Relaxed surfaces of LiAsGe3Te5 (Cm)

Miller indices refer to the conventional cell with roughly a = 13.9 Å, b = 4.2 Å, c = 10.5 Å, beta = 120.1°. A slab's termination, or an adsorbate's site, needn't be the most stable one. Unless it was free, the lattice is the bulk crystal's, which may come from another functional.

A (010) slab (5 As, 15 Ge, 5 Li and 25 Te atoms), relaxed in r2SCAN+rVV10 with the first 10 atoms held:
50
Lattice="10.4281 0 0 3.3061 12.1247 0 0 0 22.6058" pbc="T T F"
Te 4.976 0.025 11.303
Ge 7.051 2.388 11.303
Te 1.455 2.484 11.303
Ge 3.402 4.741 11.303
Te 8.49 4.81 11.303
Te 5.025 7.289 11.303
Ge 10.315 7.3 11.303
Te 11.867 9.732 11.303
As 6.757 9.759 11.303
Li 13.713 12.096 11.303
Te 1.41 2.264 7.133
Te 8.541 4.681 7.055
Te 4.972 7.138 7.152
Te 8.242 12.059 7.194
Ge 6.903 2.613 7.348
Ge 3.453 4.981 7.252
Ge 10.393 7.624 7.267
Te 11.877 9.766 7.29
As 6.886 9.948 7.437
Li 13.602 12.121 7.431
As 10.303 3.668 8.826
Ge 3.138 1.329 9.145
Li 6.876 5.977 9.105
Te 11.899 5.992 9.072
Ge 3.493 8.313 9.105
Te 8.406 1.222 9.183
Te 4.888 3.561 9.178
Te 8.433 8.449 9.219
Te 4.992 10.708 9.231
Ge 10.111 10.931 9.25
Te 8.406 1.222 13.423
Te 4.888 3.561 13.428
Te 8.433 8.449 13.386
Te 4.992 10.708 13.374
Ge 10.111 10.931 13.356
Ge 3.138 1.329 13.461
Li 6.876 5.977 13.501
Te 11.899 5.992 13.534
Ge 3.493 8.313 13.501
As 10.303 3.668 13.779
As 6.886 9.948 15.169
Li 13.602 12.121 15.174
Ge 6.903 2.613 15.258
Ge 10.393 7.624 15.339
Te 11.877 9.766 15.316
Ge 3.453 4.981 15.354
Te 8.242 12.059 15.412
Te 1.41 2.264 15.473
Te 4.972 7.138 15.453
Te 8.541 4.681 15.551

A (010) slab (8 As, 24 Ge, 8 Li and 40 Te atoms), relaxed in r2SCAN+rVV10 with the first 20 atoms held:
80
Lattice="10.4281 0 0 3.3061 12.1247 0 0 0 28.8652" pbc="T T F"
Ge 3.448 1.237 13.389
Te 8.586 1.227 13.389
Te 4.999 3.67 13.389
As 10.318 3.697 13.389
Li 6.846 6.033 13.389
Te 11.843 6.087 13.389
Ge 3.49 8.45 13.389
Te 8.322 8.546 13.389
Ge 10.269 10.804 13.389
Te 4.929 10.873 13.389
Te 4.976 0.025 15.476
Ge 7.051 2.388 15.476
Te 1.455 2.484 15.476
Ge 3.402 4.741 15.476
Te 8.49 4.81 15.476
Te 5.025 7.289 15.476
Ge 10.315 7.3 15.476
Te 11.867 9.732 15.476
As 6.757 9.759 15.476
Li 13.713 12.096 15.476
Te 4.88 7.266 7.014
Te 1.4 2.379 7.078
Te 8.526 4.699 7.091
Te 4.837 0.036 7.189
Te 11.824 9.829 7.164
Ge 3.379 5.068 7.294
Ge 10.248 7.628 7.303
Ge 6.815 2.656 7.423
Li 10.291 0.095 7.525
As 6.792 9.965 7.56
As 10.338 3.703 8.836
Li 6.755 6.135 8.852
Ge 3.168 1.405 9.005
Ge 3.411 8.429 8.953
Te 11.824 6.082 9.081
Ge 10.202 10.962 9.087
Te 8.34 1.291 9.234
Te 4.862 3.699 9.215
Te 8.374 8.493 9.248
Te 4.919 10.785 9.223
Te 4.91 7.258 11.328
Te 11.824 9.761 11.287
Te 4.983 0.019 11.408
Te 1.462 2.426 11.423
Te 8.494 4.805 11.432
Ge 10.336 7.447 11.439
Li 10.383 0.09 11.463
Ge 7.046 2.522 11.476
Ge 3.383 4.91 11.5
As 6.816 9.926 11.585
As 10.377 3.863 17.28
Ge 3.469 1.385 17.426
Li 6.822 6.152 17.402
Te 8.329 8.489 17.443
Ge 3.485 8.584 17.389
Te 4.933 10.867 17.433
Ge 10.25 10.973 17.366
Te 8.47 1.196 17.537
Te 11.85 6.082 17.457
Te 4.957 3.698 17.578
Te 1.507 2.43 19.617
Te 8.48 4.723 19.642
Te 4.779 7.353 19.631
Te 11.729 9.761 19.651
Te 4.957 0.019 19.784
Ge 3.335 4.9 19.778
Ge 6.972 2.367 19.912
Ge 10.035 7.467 19.86
Li 10.316 0.072 20.013
As 6.777 9.765 20.03
As 10.353 3.902 21.305
Li 6.73 6.158 21.34
Ge 3.254 8.718 21.442
Ge 3.381 1.566 21.562
Ge 10.247 11.13 21.571
Te 4.956 3.767 21.701
Te 11.704 6.098 21.676
Te 8.267 8.441 21.787
Te 4.965 10.761 21.774
Te 8.441 1.204 21.852
